Relaxed crystal structures

K3La(AsO4)2 (P21), relaxed in r2SCAN:
{"group": "P2_1", "cell": {"a": 7.618, "b": 5.882, "c": 9.945, "beta": 91.32}, "sites": [["K", "2a", 0.0089, 0, 0.1926], ["K", "2a", 0.1407, 0.5114, 0.4074], ["K", "2a", 0.3058, 0.9882, 0.917], ["La", "2a", 0.4907, 0.4843, 0.7089], ["As", "2a", 0.2559, 0.4874, 0.0842], ["As", "2a", 0.301, 0.0144, 0.574], ["O", "2a", 0.0385, 0.4735, 0.0995], ["O", "2a", 0.2093, 0.9926, 0.4179], ["O", "2a", 0.2218, 0.2439, 0.6559], ["O", "2a", 0.2616, 0.7776, 0.6645], ["O", "2a", 0.318, 0.4833, 0.9217], ["O", "2a", 0.3336, 0.73, 0.1564], ["O", "2a", 0.3505, 0.2624, 0.1647], ["O", "2a", 0.4831, 0.5701, 0.449]]}

KMgAs (P4/nmm), relaxed in r2SCAN:
{"group": "P4/nmm", "origin": 2, "cell": {"a": 4.55, "c": 7.758}, "sites": [["Mg", "2a", 0.75, 0.25, 0], ["As", "2c", 0.25, 0.25, 0.1903], ["K", "2c", 0.25, 0.25, 0.6422]]}

Be3As2 (I-42d), relaxed in r2SCAN:
{"group": "I-42d", "cell": {"a": 5.311, "c": 10.467}, "sites": [["Be", "4b", 0, 0, 0.5], ["Be", "8c", 0, 0, 0.2521], ["As", "8d", 0.25, 0.25, 0.125]]}

Be3As2 (I-42d), relaxed in r2SCANh:
{"group": "I-42d", "cell": {"a": 5.306, "c": 10.455}, "sites": [["Be", "4b", 0, 0, 0.5], ["Be", "8c", 0, 0, 0.252], ["As", "8d", 0.2501, 0.25, 0.125]]}

Be3As2 (I-42d), relaxed in BEEF-vdW:
{"group": "I-42d", "cell": {"a": 5.333, "c": 10.499}, "sites": [["Be", "4b", 0, 0, 0.5], ["Be", "8c", 0, 0, 0.2536], ["As", "8d", 0.2478, 0.25, 0.125]]}

As2Se3 (P21/c), relaxed in r2SCAN:
{"group": "P2_1/n", "cell": {"a": 12.04, "b": 10.396, "c": 4.511, "beta": 90.5}, "sites": [["As", "4e", 0.2662, 0.1965, 0.8879], ["As", "4e", 0.4871, 0.3221, 0.381], ["Se", "4e", 0.4042, 0.1247, 0.5393], ["Se", "4e", 0.3456, 0.3991, 0.0373], ["Se", "4e", 0.1221, 0.292, 0.5774]]}

B6As (R-3m), relaxed in r2SCAN:
{"group": "R-3m", "cell": {"a": 6.132, "c": 11.896}, "sites": [["B", "18h", 0.1033, 0.8967, 0.8816], ["B", "18h", 0.1503, 0.8497, 0.0279], ["As", "6c", 0, 0, 0.3996]]}

Be6AsP3 (C2), relaxed in r2SCAN:
{"group": "I2", "cell": {"a": 10.166, "b": 5.158, "c": 5.162, "beta": 90.21}, "sites": [["As", "2a", 0, 0.25, 0], ["P", "2b", 0.5, 0.249, 0], ["P", "4c", 0.7503, 0.2493, 0.4949], ["Be", "4c", 0.3733, 0.0075, 0.7572], ["Be", "4c", 0.1275, -0.0047, 0.7432], ["Be", "4c", 0.6267, 0.0091, 0.7549]]}

Be4BAs (I41/amd), relaxed in r2SCAN:
{"group": "I4_1/amd", "origin": 1, "cell": {"a": 5.049, "c": 9.655}, "sites": [["As", "4a", 0, 0, 0], ["B", "4b", 0, 0, 0.5], ["Be", "16f", 0.2978, 0.25, 0.125]]}

Be7BAs3 (R3m), relaxed in r2SCAN:
{"group": "R3m", "cell": {"a": 7.165, "c": 9.061}, "sites": [["B", "3a", 0, 0, 0], ["As", "9b", 0.1604, 0.8396, 0.3545], ["Be", "9b", 0.14, 0.86, 0.1018], ["Be", "9b", 0.85, 0.15, 0.9409], ["Be", "3a", 0, 0, 0.7748]]}

Be7BAs3 (Amm2), relaxed in r2SCAN:
{"group": "Amm2", "cell": {"a": 3.582, "b": 7.148, "c": 10.39}, "sites": [["B", "2a", 0, 0, 0], ["As", "2a", 0, 0, 0.5077], ["As", "4e", 0.5, 0.2524, 0.2501], ["Be", "2b", 0.5, 0, 0.1026], ["Be", "2b", 0.5, 0, 0.8898], ["Be", "2b", 0.5, 0, 0.38], ["Be", "4d", 0, 0.2271, 0.1141], ["Be", "4d", 0, 0.2291, 0.8894]]}

Be3As2 (I41/acd), relaxed in r2SCAN:
{"group": "I4_1/acd", "origin": 2, "cell": {"a": 10.6, "c": 21.128}, "sites": [["As", "16d", 0, 0.25, -0.0021], ["As", "16e", 0.2449, 0, 0.25], ["As", "32g", 0.249, 0.2531, 0.1248], ["Be", "32g", 0.1283, 0.3693, 0.0593], ["Be", "32g", 0.1234, 0.6298, 0.0654], ["Be", "32g", 0.1227, 0.1198, 0.0629]]}
